Relaxed structures: P42/nmc Zn3P2(100) on Fm-3m K2SiF6(110)

1 cell of Zn3P2(100) on 2 of K2SiF6(110), with [010] along [001]; the film is strained by −1.1% and −1.1% in the plane and +0.8% along its normal. The learned potential PET-MAD placed the film on the substrate, for up to three pairs of terminations. DFT then relaxed up to 6 Å on each side of the interface, with the rest of the substrate held and the rest of the film rigid, and the same atoms of each slab alone.

The interface (84 F, 28 K, 48 P, 14 Si and 72 Zn atoms), relaxed in r2SCAN+rVV10:
246
Lattice="0 7.9047 0 -11.179 0 0 0 0 57.6" pbc="T T F"
F -9.959 0.007 6.844
F -6.817 0.007 6.843
F -4.37 0.007 6.844
F -1.228 0.007 6.843
Si -5.592 0.004 7.982
Si -0.003 0.004 7.982
F -5.595 1.702 8.034
F -0.005 1.702 8.034
K -8.386 6.04 8.048
K -2.796 6.04 8.048
F -5.591 6.211 8.032
F -0.001 6.211 8.032
K -8.387 1.873 8.054
K -2.797 1.873 8.054
F -9.992 0.002 9.225
F -6.782 0.002 9.224
F -4.402 0.002 9.225
F -1.192 0.002 9.224
F -9.577 3.955 9.577
F -7.198 3.953 9.577
F -3.987 3.955 9.577
F -1.609 3.953 9.577
K -5.592 1.949 10.827
K -0.002 1.949 10.827
F -8.386 2.262 10.789
F -2.797 2.262 10.789
Si -8.386 3.955 10.79
Si -2.796 3.955 10.79
F -8.388 5.647 10.792
F -2.798 5.647 10.792
K -5.592 5.956 10.826
K -0.003 5.956 10.826
F -9.587 3.955 11.981
F -7.186 3.953 11.981
F -3.998 3.955 11.981
F -1.596 3.953 11.981
F -9.978 0 12.463
F -6.791 0 12.463
F -4.388 0 12.463
F -1.201 0 12.463
Si -5.59 0 13.664
Si 0 0 13.664
F -5.59 1.699 13.664
F 0 1.699 13.664
K -8.384 1.976 13.664
K -2.795 1.976 13.664
K -8.384 5.929 13.664
K -2.795 5.929 13.664
F -5.59 6.206 13.664
F 0 6.206 13.664
F -9.978 0 14.865
F -6.791 0 14.865
F -4.388 0 14.865
F -1.201 0 14.865
F -9.586 3.952 15.257
F -7.183 3.952 15.257
F -3.996 3.952 15.257
F -1.593 3.952 15.257
K -5.59 1.976 16.459
K 0 1.976 16.459
F -8.384 2.253 16.459
F -2.795 2.253 16.459
Si -8.384 3.952 16.459
Si -2.795 3.952 16.459
F -8.384 5.651 16.459
F -2.795 5.651 16.459
K -5.59 5.929 16.459
K 0 5.929 16.459
F -9.586 3.952 17.66
F -7.183 3.952 17.66
F -3.996 3.952 17.66
F -1.593 3.952 17.66
F -9.978 0 18.052
F -6.791 0 18.052
F -4.388 0 18.052
F -1.201 0 18.052
Si -5.59 0 19.253
Si 0 0 19.253
F -5.59 1.699 19.253
F 0 1.699 19.253
K -8.384 1.976 19.253
K -2.795 1.976 19.253
K -8.384 5.929 19.253
K -2.795 5.929 19.253
F -5.59 6.206 19.253
F 0 6.206 19.253
F -9.978 0 20.455
F -6.791 0 20.455
F -4.388 0 20.455
F -1.201 0 20.455
F -9.582 3.952 20.93
F -7.186 3.952 20.934
F -3.995 3.952 20.864
F -1.592 3.952 20.868
K -11.168 1.964 22.075
K -5.6 1.956 22.081
F -8.387 2.259 22.129
F -2.796 2.261 22.061
Si -8.386 3.952 22.133
Si -2.796 3.952 22.055
F -8.387 5.645 22.129
F -2.796 5.643 22.061
K -11.168 5.941 22.075
K -5.6 5.947 22.08
F -9.584 3.952 23.336
F -7.193 3.952 23.34
F -3.994 3.952 23.265
F -1.604 3.952 23.27
F -1.223 -0.001 23.602
F -9.996 0 23.736
F -4.341 -0.001 23.667
F -6.741 7.903 23.664
F -5.523 1.689 24.85
F -0.089 1.686 24.848
K -2.814 1.994 24.817
K -2.812 5.91 24.816
F -5.522 6.212 24.849
F -0.087 6.219 24.849
Si -0.09 0 24.867
Si -5.543 7.903 24.882
K -8.382 1.917 24.959
K -8.383 5.986 24.961
F -1.38 0 25.983
F -6.729 7.902 26.044
F -10.132 0.001 26.12
F -4.285 7.903 26.055
Zn -2.833 7.901 27.808
Zn -9.733 0.009 28.32
P -8.248 1.886 28.251
P -2.725 2.189 28.282
P -2.72 5.708 28.279
P -8.26 6.023 28.255
Zn -4.254 3.95 28.439
Zn -1.187 3.947 28.536
Zn -7.402 3.957 28.773
Zn -7.012 7.903 28.839
P -11.159 0.004 30.172
Zn -4.275 2.003 30.343
Zn -9.345 2.225 30.275
Zn -9.358 5.688 30.278
Zn -4.26 5.889 30.341
Zn -1.409 1.818 30.406
P -10.984 3.95 30.354
P -5.598 3.95 30.371
Zn -1.392 6.08 30.404
P -5.334 7.895 30.393
Zn -7.198 3.957 32.143
Zn -6.931 7.901 32.097
Zn -10.046 0.005 32.272
Zn -1.059 3.935 32.342
P -8.313 1.903 32.396
P -2.711 2.015 32.365
P -2.694 5.893 32.361
P -8.327 5.999 32.405
Zn -3.954 7.897 32.58
Zn -4.006 3.961 32.655
P -5.467 0.023 34.378
Zn -1.518 1.718 34.379
Zn -6.677 1.978 34.377
Zn -9.571 2.204 34.371
P -11.138 3.939 34.378
P -5.571 3.992 34.376
Zn -9.59 5.687 34.381
Zn -6.709 5.991 34.379
Zn -1.474 6.129 34.372
P -11.11 7.895 34.376
Zn -4.023 3.965 36.125
Zn -3.907 7.903 36.121
P -8.276 1.929 36.364
P -2.712 2.015 36.416
Zn -1.067 3.953 36.417
P -8.305 5.947 36.372
P -2.683 5.901 36.411
Zn -9.923 7.897 36.369
Zn -7.087 3.944 36.663
Zn -6.97 7.883 36.662
P -11.028 0 38.407
Zn -1.419 1.735 38.407
Zn -4.309 1.953 38.407
Zn -9.468 2.22 38.404
P -11.054 3.945 38.409
P -5.521 3.907 38.404
Zn -9.516 5.713 38.41
Zn -4.281 5.843 38.404
Zn -1.402 6.161 38.403
P -5.415 7.843 38.406
Zn -7.085 3.946 40.146
Zn -6.969 7.881 40.15
P -8.272 1.929 40.443
P -2.711 2.009 40.399
Zn -1.067 3.95 40.399
P -8.305 5.947 40.45
P -2.685 5.896 40.395
Zn -9.92 7.895 40.444
Zn -4.02 3.959 40.689
Zn -3.903 7.896 40.696
P -5.467 0.023 42.438
Zn -1.518 1.718 42.439
Zn -6.677 1.978 42.437
Zn -9.571 2.204 42.431
P -11.138 3.939 42.438
P -5.571 3.992 42.436
Zn -9.59 5.687 42.441
Zn -6.709 5.991 42.439
Zn -1.474 6.129 42.432
P -11.11 7.895 42.436
Zn -4.023 3.965 44.185
Zn -3.907 7.903 44.181
P -8.276 1.929 44.424
P -8.305 5.947 44.432
Zn -9.923 7.897 44.429
P -2.712 2.015 44.476
Zn -1.067 3.953 44.477
P -2.683 5.901 44.471
Zn -7.087 3.944 44.722
Zn -6.97 7.883 44.722
Zn -1.404 1.73 46.435
Zn -4.335 1.965 46.409
Zn -9.465 2.257 46.429
P -5.476 3.946 46.42
Zn -4.31 5.916 46.408
Zn -1.392 6.188 46.438
P -10.993 0.011 46.492
P -11.09 3.949 46.49
Zn -9.484 5.663 46.453
P -5.468 7.887 46.473
Zn -6.786 0.01 48.425
P -8.194 2.005 48.427
P -2.745 1.985 48.432
Zn -6.74 3.962 48.377
P -8.194 5.916 48.435
P -2.735 5.924 48.434
Zn -9.744 0.009 48.477
Zn -1.051 3.948 48.514
Zn -3.886 0 49.078
Zn -3.861 3.958 49.107
Zn -1.103 1.472 49.923
Zn -1.084 6.414 49.928
Zn -9.798 2.46 49.969
Zn -9.786 5.423 49.968
Zn -6.459 1.978 50.215
Zn -6.457 5.945 50.223
P -10.715 0.005 50.705
P -5.509 0.01 50.684
P -5.52 3.961 50.652
P -0.184 3.952 50.752

The strained slab of P42/nmc Zn3P2(100) alone (48 P and 72 Zn atoms), relaxed in r2SCAN+rVV10:
120
Lattice="0 7.9047 0 -11.179 0 0 0 0 35.84" pbc="T T F"
P -8.264 1.824 6.609
P -8.274 6.089 6.613
P -2.719 2.147 6.688
P -2.716 5.748 6.688
Zn -9.752 0.009 6.848
Zn -4.142 3.947 6.975
Zn -1.215 3.946 7.002
Zn -7.552 3.958 7.096
Zn -3.328 7.899 7.064
Zn -7.019 0.001 7.306
P -0.001 0.003 8.679
Zn -9.317 2.182 8.675
P -5.714 3.95 8.746
Zn -9.331 5.732 8.676
Zn -1.419 1.837 8.8
P -10.933 3.95 8.766
Zn -1.406 6.062 8.797
P -5.275 7.895 8.793
Zn -4.304 2.084 8.865
Zn -4.291 5.807 8.862
Zn -7.225 3.953 10.562
Zn -6.89 7.896 10.57
Zn -10.035 0.001 10.727
Zn -1.001 3.935 10.746
P -8.298 1.885 10.825
P -2.698 2.034 10.797
P -2.683 5.873 10.794
P -8.312 6.01 10.833
Zn -4.001 3.959 11.12
Zn -3.885 7.897 11.061
P -5.464 0.017 12.812
Zn -1.515 1.712 12.814
Zn -6.674 1.972 12.812
Zn -9.568 2.198 12.806
P -11.135 3.932 12.813
P -5.569 3.986 12.811
Zn -9.587 5.681 12.816
Zn -6.706 5.985 12.814
Zn -1.471 6.123 12.807
P -11.107 7.888 12.81
Zn -4.02 3.959 14.559
Zn -3.904 7.897 14.556
P -8.273 1.922 14.798
P -8.302 5.94 14.807
P -2.68 5.895 14.845
Zn -9.92 7.891 14.803
P -2.709 2.008 14.851
Zn -1.064 3.946 14.852
Zn -7.084 3.938 15.097
Zn -6.967 7.877 15.097
Zn -1.417 1.729 16.842
Zn -4.306 1.947 16.841
Zn -9.465 2.213 16.838
P -11.051 3.939 16.843
P -5.518 3.901 16.839
Zn -9.513 5.706 16.845
Zn -4.278 5.837 16.838
Zn -1.399 6.154 16.838
P -5.412 7.837 16.841
P -11.025 7.899 16.841
Zn -7.082 3.94 18.58
Zn -6.966 7.875 18.585
P -2.708 2.002 18.834
Zn -1.064 3.944 18.834
P -2.682 5.889 18.829
P -8.269 1.922 18.877
P -8.302 5.94 18.884
Zn -9.917 7.889 18.879
Zn -4.018 3.953 19.124
Zn -3.9 7.889 19.13
P -5.464 0.017 20.872
Zn -1.515 1.712 20.874
Zn -6.674 1.972 20.872
Zn -9.568 2.198 20.866
P -11.135 3.932 20.873
P -5.569 3.986 20.871
Zn -9.587 5.681 20.876
Zn -6.706 5.985 20.874
Zn -1.471 6.123 20.866
P -11.107 7.888 20.87
Zn -4.02 3.959 22.619
Zn -3.904 7.897 22.616
P -8.273 1.922 22.858
P -2.709 2.008 22.91
Zn -1.064 3.946 22.912
P -8.302 5.94 22.867
P -2.68 5.895 22.905
Zn -9.92 7.891 22.863
Zn -7.084 3.938 23.157
Zn -6.967 7.877 23.157
Zn -4.332 1.958 24.843
Zn -4.307 5.91 24.843
P -10.991 0.005 24.927
Zn -1.401 1.724 24.87
Zn -9.462 2.251 24.864
P -11.087 3.943 24.925
P -5.474 3.94 24.854
Zn -9.481 5.657 24.888
Zn -1.39 6.181 24.873
P -5.465 7.88 24.907
Zn -6.737 3.956 26.811
Zn -9.741 0.003 26.911
Zn -6.783 0.003 26.86
P -8.191 1.999 26.861
P -2.742 1.979 26.867
Zn -1.049 3.942 26.948
P -8.191 5.91 26.87
P -2.732 5.918 26.868
Zn -3.858 3.952 27.541
Zn -3.883 7.899 27.512
Zn -1.101 1.466 28.358
Zn -9.795 2.454 28.404
Zn -9.783 5.417 28.403
Zn -1.081 6.407 28.363
Zn -6.456 1.972 28.649
Zn -6.454 5.939 28.658
P -5.506 0.004 29.118
P -5.517 3.954 29.086
P -10.712 7.904 29.14
P -0.181 3.945 29.186

The interface (84 F, 28 K, 48 P, 14 Si and 72 Zn atoms), relaxed in r2SCAN+rVV10:
246
Lattice="0 7.9047 0 -11.179 0 0 0 0 57.6" pbc="T T F"
F -9.959 0.007 6.983
F -6.817 0.007 6.983
F -4.37 0.007 6.983
F -1.228 0.007 6.983
Si -5.592 0.004 8.121
Si -0.003 0.004 8.121
F -5.595 1.702 8.174
F -0.005 1.702 8.174
K -8.387 1.873 8.193
K -2.797 1.873 8.193
K -8.386 6.04 8.187
K -2.796 6.04 8.187
F -5.591 6.211 8.171
F -0.001 6.211 8.171
F -9.992 0.002 9.364
F -6.782 0.002 9.364
F -4.402 0.002 9.364
F -1.192 0.002 9.364
F -9.577 3.955 9.716
F -7.198 3.953 9.716
F -3.987 3.955 9.716
F -1.609 3.953 9.716
F -8.386 2.262 10.928
F -2.797 2.262 10.928
Si -8.386 3.955 10.93
Si -2.796 3.955 10.93
F -8.388 5.647 10.932
F -2.798 5.647 10.932
K -5.592 1.949 10.966
K -0.002 1.949 10.966
K -5.592 5.956 10.965
K -0.003 5.956 10.965
F -9.587 3.955 12.12
F -7.186 3.953 12.12
F -3.998 3.955 12.12
F -1.596 3.953 12.12
F -9.978 0 12.602
F -6.791 0 12.602
F -4.388 0 12.602
F -1.201 0 12.602
Si -5.59 0 13.803
Si 0 0 13.803
F -5.59 1.699 13.803
F 0 1.699 13.803
K -8.384 1.976 13.803
K -2.795 1.976 13.803
K -8.384 5.929 13.803
K -2.795 5.929 13.803
F -5.59 6.206 13.803
F 0 6.206 13.803
F -9.978 0 15.005
F -6.791 0 15.005
F -4.388 0 15.005
F -1.201 0 15.005
F -9.586 3.952 15.397
F -7.183 3.952 15.397
F -3.996 3.952 15.397
F -1.593 3.952 15.397
K -5.59 1.976 16.598
K 0 1.976 16.598
F -8.384 2.253 16.598
F -2.795 2.253 16.598
Si -8.384 3.952 16.598
Si -2.795 3.952 16.598
F -8.384 5.651 16.598
F -2.795 5.651 16.598
K -5.59 5.929 16.598
K 0 5.929 16.598
F -9.586 3.952 17.799
F -7.183 3.952 17.799
F -3.996 3.952 17.799
F -1.593 3.952 17.799
F -9.978 0 18.192
F -6.791 0 18.192
F -4.388 0 18.192
F -1.201 0 18.192
Si -5.59 0 19.393
Si 0 0 19.393
F -5.59 1.699 19.393
F 0 1.699 19.393
K -8.384 1.976 19.393
K -2.795 1.976 19.393
K -8.384 5.929 19.393
K -2.795 5.929 19.393
F -5.59 6.206 19.393
F 0 6.206 19.393
F -9.978 0 20.594
F -6.791 0 20.594
F -4.388 0 20.594
F -1.201 0 20.594
F -9.585 3.951 21.021
F -7.184 3.953 21.025
F -3.997 3.954 21.035
F -1.597 3.962 21.034
K -5.589 1.956 22.225
K -0.003 1.969 22.218
F -8.384 2.261 22.22
F -2.792 2.265 22.227
Si -8.387 3.954 22.215
Si -2.796 3.959 22.23
F -8.388 5.648 22.212
F -2.803 5.651 22.229
K -5.586 5.937 22.214
K -0.002 5.961 22.236
F -9.583 3.957 23.422
F -7.195 3.958 23.425
F -3.993 3.953 23.436
F -1.601 3.965 23.436
F -1.145 0.009 23.753
F -6.833 7.864 23.845
F -4.425 7.902 23.8
F -9.926 0.054 23.919
F -5.647 1.649 25.017
F -0.034 1.748 24.974
K -2.817 1.943 25.009
K -8.377 1.958 24.989
K -8.427 5.969 24.964
K -2.755 5.974 25.033
F -5.583 6.18 24.978
F -11.144 6.276 25.046
Si -5.607 7.867 25.027
Si -0.033 0.06 25.052
F -1.289 0.05 26.13
F -6.799 7.812 26.245
F -4.387 7.883 26.184
F -10.051 0.13 26.322
P -8.051 2.074 28.233
P -8.646 5.833 28.191
P -2.769 2.061 28.26
P -2.795 5.912 28.304
Zn -3.721 0.041 28.459
Zn -9.658 0.348 28.508
Zn -7.097 7.589 28.563
Zn -3.818 3.974 28.744
Zn -9.635 3.571 28.889
Zn -7.014 4.389 28.869
Zn -1.117 5.985 29.825
Zn -1.144 2.025 29.854
P -11.114 0.055 30.324
P -5.573 7.87 30.282
Zn -4.143 1.93 30.432
Zn -7.062 1.988 30.426
Zn -9.508 5.974 30.405
P -5.5 3.983 30.504
P -0.023 4.003 30.481
Zn -4.078 5.992 30.493
Zn -1.599 0 32.443
Zn -9.888 0.284 32.39
P -8.303 2.004 32.397
P -2.786 1.95 32.373
Zn -9.869 3.741 32.45
Zn -1.666 3.944 32.444
P -2.781 5.944 32.439
P -8.362 5.978 32.403
Zn -6.73 7.667 32.374
Zn -6.798 4.242 32.469
Zn -4.377 5.947 34.146
Zn -4.261 1.977 34.15
P -5.597 0.042 34.45
Zn -7.212 1.991 34.444
P -5.564 3.929 34.443
P -0.002 4.009 34.4
Zn -9.538 5.951 34.4
P -11.156 7.896 34.395
Zn -1.195 1.991 34.696
Zn -1.312 5.959 34.69
Zn -4.001 0.087 36.44
Zn -9.945 0.225 36.432
P -8.402 1.99 36.436
P -2.759 2.024 36.438
Zn -9.988 3.719 36.439
Zn -3.969 3.978 36.438
Zn -6.863 4.205 36.431
P -8.43 5.939 36.438
P -2.863 5.993 36.436
Zn -6.882 7.688 36.441
Zn -1.198 1.999 38.181
Zn -1.315 5.966 38.185
P -5.596 0.042 38.433
Zn -7.215 1.993 38.429
P -5.568 3.929 38.424
P -0.004 4.015 38.476
Zn -9.538 5.953 38.478
P -11.154 7.901 38.471
Zn -4.262 1.979 38.722
Zn -4.378 5.945 38.723
Zn -9.873 0.256 40.464
P -2.707 1.939 40.467
P -8.32 2.001 40.467
Zn -9.89 3.736 40.468
Zn -1.601 3.953 40.467
Zn -6.76 4.22 40.464
P -8.346 5.946 40.469
P -2.813 5.907 40.465
Zn -6.808 7.713 40.471
Zn -1.573 7.844 40.464
Zn -4.261 1.977 42.21
Zn -4.377 5.947 42.206
P -5.597 0.042 42.51
Zn -7.212 1.991 42.504
P -5.564 3.929 42.503
P -0.002 4.009 42.46
Zn -9.538 5.951 42.459
P -11.156 7.896 42.455
Zn -1.312 5.959 42.749
Zn -1.195 1.991 42.756
Zn -4.001 0.087 44.5
Zn -9.945 0.225 44.492
P -8.402 1.99 44.496
P -2.759 2.024 44.498
Zn -9.988 3.719 44.499
Zn -3.969 3.978 44.498
Zn -6.863 4.205 44.491
P -8.43 5.939 44.498
P -2.863 5.993 44.496
Zn -6.882 7.688 44.501
Zn -1.176 2.006 46.247
Zn -1.301 5.972 46.185
P -5.6 0.118 46.467
P -5.59 3.882 46.459
P -11.171 4.053 46.512
P -11.156 7.879 46.508
Zn -7.324 2.008 46.579
Zn -9.48 5.944 46.561
Zn -4.17 1.999 46.715
Zn -4.535 5.956 46.742
Zn -1.596 4.102 48.407
Zn -1.58 7.804 48.4
Zn -9.872 0.191 48.489
P -2.555 1.997 48.506
Zn -9.886 3.821 48.495
P -8.203 5.959 48.522
P -8.461 2.012 48.633
Zn -6.616 4.188 48.594
P -3.034 5.957 48.572
Zn -6.627 7.741 48.607
Zn -4.307 2.011 49.984
Zn -0.64 2.002 50.212
Zn -4.879 5.968 50.226
Zn -9.687 5.95 50.267
Zn -1.444 5.96 50.298
Zn -7.054 2.016 50.484
P -0.022 4.153 50.574
P -0.011 7.758 50.566
P -5.567 0.2 50.659
P -5.564 3.827 50.651

The strained slab of P42/nmc Zn3P2(100) alone (48 P and 72 Zn atoms), relaxed in r2SCAN+rVV10:
120
Lattice="0 7.9047 0 -11.179 0 0 0 0 35.84" pbc="T T F"
P -8.649 6.016 6.629
P -8.012 2.041 6.693
P -2.835 2.055 6.711
P -2.842 5.996 6.742
Zn -3.763 0.078 7.185
Zn -3.799 4.02 7.175
Zn -9.436 0.313 7.33
Zn -7.247 4.286 7.32
Zn -6.936 7.165 7.531
Zn -9.727 3.145 7.62
Zn -1.123 6.051 8.227
Zn -1.229 2.013 8.336
P -11.151 0.093 8.9
Zn -7.046 1.948 8.921
P -5.585 4.057 8.917
Zn -9.522 5.856 8.86
P -5.469 0.017 9.043
Zn -4.133 2.076 8.968
P -0.088 4.041 8.986
Zn -4.024 5.953 9.023
Zn -1.61 0.003 10.949
Zn -9.889 0.271 10.949
P -8.308 2.012 10.908
P -2.798 1.967 10.919
P -8.415 5.95 10.907
Zn -9.901 3.727 10.987
Zn -1.652 3.943 11.003
Zn -6.773 4.256 10.967
P -2.78 5.934 10.992
Zn -6.799 7.644 10.986
Zn -4.279 1.979 12.688
Zn -4.395 5.949 12.684
P -0.021 4.011 12.937
Zn -9.556 5.953 12.937
P -11.175 7.898 12.933
P -5.615 0.044 12.988
Zn -7.23 1.993 12.982
P -5.582 3.931 12.981
Zn -1.214 1.993 13.233
Zn -1.331 5.961 13.227
Zn -4.019 0.089 14.977
Zn -9.964 0.227 14.97
P -8.42 1.992 14.974
P -2.777 2.026 14.976
Zn -10.007 3.721 14.977
Zn -3.988 3.98 14.975
Zn -6.882 4.207 14.969
P -8.448 5.941 14.976
P -2.882 5.995 14.974
Zn -6.9 7.69 14.979
Zn -1.217 2.001 16.719
Zn -1.333 5.968 16.723
P -5.615 0.044 16.97
Zn -7.234 1.995 16.967
P -5.586 3.931 16.962
P -0.023 4.017 17.014
Zn -9.557 5.955 17.015
P -11.173 7.903 17.009
Zn -4.281 1.981 17.26
Zn -4.397 5.947 17.261
Zn -9.892 0.258 19.001
P -2.725 1.941 19.004
P -8.338 2.003 19.005
Zn -9.909 3.738 19.005
Zn -1.619 3.955 19.005
Zn -6.778 4.222 19.002
P -8.365 5.948 19.006
P -2.832 5.909 19.002
Zn -6.826 7.715 19.008
Zn -1.591 7.846 19.002
Zn -4.279 1.979 20.748
Zn -4.395 5.949 20.744
P -5.615 0.044 21.047
Zn -7.23 1.993 21.042
P -5.582 3.931 21.041
P -0.021 4.011 20.997
Zn -9.556 5.953 20.997
P -11.175 7.898 20.993
Zn -1.214 1.993 21.294
Zn -1.331 5.961 21.287
Zn -4.019 0.089 23.037
Zn -9.964 0.227 23.03
P -8.42 1.992 23.034
P -2.777 2.026 23.035
Zn -10.007 3.721 23.037
Zn -3.988 3.98 23.035
Zn -6.882 4.207 23.029
P -8.448 5.941 23.036
P -2.882 5.995 23.034
Zn -6.9 7.69 23.039
Zn -1.32 5.974 24.723
Zn -1.195 2.008 24.785
P -5.619 0.12 25.005
P -5.609 3.884 24.997
P -0.011 4.055 25.05
P -11.174 7.881 25.045
Zn -7.342 2.01 25.116
Zn -9.498 5.946 25.099
Zn -4.189 2.001 25.253
Zn -4.554 5.958 25.279
Zn -1.615 4.104 26.944
Zn -1.598 7.806 26.938
Zn -9.89 0.193 27.027
P -2.573 1.999 27.044
Zn -9.905 3.823 27.033
Zn -6.634 4.19 27.131
P -8.222 5.961 27.059
P -3.053 5.959 27.11
Zn -6.645 7.743 27.145
P -8.479 2.014 27.17
Zn -4.326 2.013 28.521
Zn -0.658 2.004 28.75
Zn -9.706 5.952 28.804
Zn -4.897 5.97 28.764
Zn -1.462 5.962 28.835
Zn -7.072 2.018 29.022
P -0.041 4.155 29.111
P -0.03 7.76 29.104
P -5.586 0.202 29.196
P -5.582 3.829 29.188

The interface (84 F, 28 K, 48 P, 14 Si and 72 Zn atoms), relaxed in r2SCAN+rVV10:
246
Lattice="0 7.9047 0 -11.179 0 0 0 0 60.48" pbc="T T F"
F -9.959 0.007 7.449
F -6.817 0.007 7.449
F -4.37 0.007 7.449
F -1.228 0.007 7.449
Si -5.592 0.004 8.587
Si -0.003 0.004 8.587
F -5.595 1.702 8.64
F -0.005 1.702 8.64
F -5.591 6.211 8.637
F -0.001 6.211 8.637
K -8.387 1.873 8.66
K -2.797 1.873 8.66
K -8.386 6.04 8.654
K -2.796 6.04 8.654
F -9.992 0.002 9.83
F -6.782 0.002 9.83
F -4.402 0.002 9.83
F -1.192 0.002 9.83
F -9.577 3.955 10.183
F -7.198 3.953 10.182
F -3.987 3.955 10.183
F -1.609 3.953 10.182
K -5.592 1.949 11.432
K -0.002 1.949 11.432
F -8.386 2.262 11.394
F -2.797 2.262 11.394
Si -8.386 3.955 11.396
Si -2.796 3.955 11.396
F -8.388 5.647 11.398
F -2.798 5.647 11.398
K -5.592 5.956 11.432
K -0.003 5.956 11.432
F -9.587 3.955 12.587
F -7.186 3.953 12.586
F -3.998 3.955 12.587
F -1.596 3.953 12.586
F -9.978 0 13.068
F -6.791 0 13.068
F -4.388 0 13.068
F -1.201 0 13.068
Si -5.59 0 14.27
Si 0 0 14.27
F -5.59 1.699 14.27
F 0 1.699 14.27
K -8.384 1.976 14.27
K -2.795 1.976 14.27
K -8.384 5.929 14.27
K -2.795 5.929 14.27
F -5.59 6.206 14.27
F 0 6.206 14.27
F -9.978 0 15.471
F -6.791 0 15.471
F -4.388 0 15.471
F -1.201 0 15.471
F -9.586 3.952 15.863
F -7.183 3.952 15.863
F -3.996 3.952 15.863
F -1.593 3.952 15.863
K -5.59 1.976 17.064
K 0 1.976 17.064
F -8.384 2.253 17.064
F -2.795 2.253 17.064
Si -8.384 3.952 17.064
Si -2.795 3.952 17.064
F -8.384 5.651 17.064
F -2.795 5.651 17.064
K -5.59 5.929 17.064
K 0 5.929 17.064
F -9.586 3.952 18.266
F -7.183 3.952 18.266
F -3.996 3.952 18.266
F -1.593 3.952 18.266
F -9.978 0 18.658
F -6.791 0 18.658
F -4.388 0 18.658
F -1.201 0 18.658
Si -5.59 0 19.859
Si 0 0 19.859
F -5.59 1.699 19.859
F 0 1.699 19.859
K -8.384 1.976 19.859
K -2.795 1.976 19.859
K -8.384 5.929 19.859
K -2.795 5.929 19.859
F -5.59 6.206 19.859
F 0 6.206 19.859
F -9.978 0 21.061
F -6.791 0 21.061
F -4.388 0 21.061
F -1.201 0 21.061
F -9.569 3.953 21.499
F -7.17 3.953 21.494
F -3.987 3.953 21.516
F -1.587 3.953 21.509
K -11.163 1.961 22.675
K -5.577 1.964 22.678
F -8.366 2.26 22.69
F -2.783 2.261 22.706
Si -8.367 3.953 22.693
Si -2.782 3.953 22.708
F -8.366 5.646 22.691
F -2.783 5.645 22.706
K -11.163 5.944 22.675
K -5.578 5.941 22.678
F -9.558 3.953 23.901
F -7.168 3.953 23.897
F -3.971 3.953 23.922
F -1.585 3.953 23.914
F -9.986 0.001 24.233
F -4.334 -0.001 24.228
F -1.202 0 24.236
F -6.739 0 24.303
F -5.515 1.688 25.446
F -0.005 1.698 25.414
F -5.515 6.217 25.447
F -0.003 6.209 25.417
Si -5.493 0 25.474
Si -0.003 0.001 25.464
K -8.367 1.923 25.463
K -2.746 1.902 25.462
K -8.367 5.982 25.466
K -2.745 6.003 25.462
F -9.958 0.003 26.606
F -4.281 0 26.625
F -1.212 0.002 26.624
F -6.708 0.001 26.68
Zn -7.163 0.003 28.764
P -8.599 1.923 28.751
P -8.606 5.998 28.757
Zn -9.593 3.958 29.135
Zn -9.835 0.011 29.266
P -5.741 0.008 30.609
P -5.648 3.962 30.614
Zn -7.568 2.445 30.738
P -0.203 3.965 30.655
Zn -7.574 5.474 30.745
P -0.375 0.019 30.801
Zn -4.623 1.9 31.134
Zn -4.616 6.024 31.128
Zn -1.239 2.053 31.176
Zn -1.224 5.884 31.172
Zn -9.87 0.012 32.451
Zn -9.848 3.959 32.462
Zn -6.894 0.009 32.725
P -3.028 1.993 32.828
Zn -4.788 3.971 32.804
P -3.015 5.919 32.82
P -8.567 1.965 32.863
P -8.578 5.961 32.863
Zn -1.767 0.011 33.091
Zn -1.813 3.954 33.255
P -5.79 0.018 34.858
Zn -4.251 1.786 34.86
Zn -10.195 1.916 34.854
Zn -7.317 2.234 34.853
P -0.15 3.916 34.856
P -5.764 3.978 34.857
Zn -7.334 5.713 34.857
Zn -10.223 5.931 34.857
Zn -4.203 6.197 34.853
P -0.257 7.885 34.854
Zn -1.821 0.019 36.596
Zn -1.704 3.954 36.6
Zn -6.982 0.024 36.849
P -8.6 1.969 36.845
P -8.625 5.986 36.849
P -3.041 2.02 36.899
Zn -4.655 3.968 36.894
P -3.007 5.906 36.893
Zn -9.935 0.032 37.139
Zn -9.818 3.969 37.145
P -5.873 0.012 38.888
P -0.307 0.066 38.886
Zn -4.325 1.76 38.891
Zn -1.444 2.064 38.889
Zn -7.389 2.202 38.882
P -5.845 3.968 38.885
P -0.203 4.001 38.888
Zn -7.432 5.696 38.889
Zn -1.413 5.956 38.887
Zn -4.307 6.182 38.881
Zn -9.938 0.039 40.635
Zn -9.821 3.976 40.631
Zn -6.982 0.026 40.927
P -8.598 1.974 40.921
P -3.04 2.02 40.882
Zn -4.659 3.97 40.879
P -3.011 5.906 40.874
P -8.627 5.992 40.926
Zn -1.822 0.017 41.173
Zn -1.706 3.956 41.172
P -5.79 0.018 42.918
Zn -4.251 1.786 42.92
Zn -10.195 1.916 42.914
Zn -7.317 2.234 42.913
P -0.15 3.916 42.916
P -5.764 3.978 42.917
Zn -7.334 5.713 42.917
Zn -10.223 5.931 42.917
Zn -4.203 6.197 42.913
P -0.257 7.885 42.914
Zn -1.821 0.019 44.656
Zn -1.704 3.954 44.66
Zn -6.982 0.024 44.909
P -8.6 1.969 44.905
P -8.625 5.986 44.909
P -3.041 2.02 44.959
Zn -4.655 3.968 44.954
P -3.007 5.906 44.953
Zn -9.935 0.032 45.199
Zn -9.818 3.969 45.205
P -5.873 0.012 46.948
P -0.307 0.066 46.946
Zn -1.444 2.064 46.949
Zn -7.389 2.202 46.942
P -5.845 3.968 46.945
P -0.203 4.001 46.947
Zn -7.432 5.696 46.949
Zn -1.413 5.956 46.947
Zn -4.307 6.182 46.941
Zn -4.325 1.76 46.951
Zn -9.784 0.039 48.487
Zn -9.817 3.984 48.677
P -3.067 2.045 48.918
P -3.06 5.918 48.913
Zn -6.796 0.026 49.005
P -8.599 1.979 49.008
P -8.607 6.001 49.015
Zn -4.74 3.986 49.077
Zn -1.712 3.983 49.24
Zn -1.841 0.033 49.34
Zn -10.45 1.889 50.573
Zn -10.465 6.064 50.575
Zn -6.98 2.065 50.684
Zn -6.99 5.913 50.696
P -0.05 3.974 50.914
Zn -4.023 6.357 51.048
Zn -4.021 1.618 51.062
P -5.906 0.036 51.184
P -0.364 0.027 51.175
P -5.914 3.991 51.181
Zn -1.773 3.99 52.394
Zn -2.167 0.038 52.746
Zn -4.436 3.989 52.957
P -3.007 2.146 53.077
P -3.009 5.832 53.067
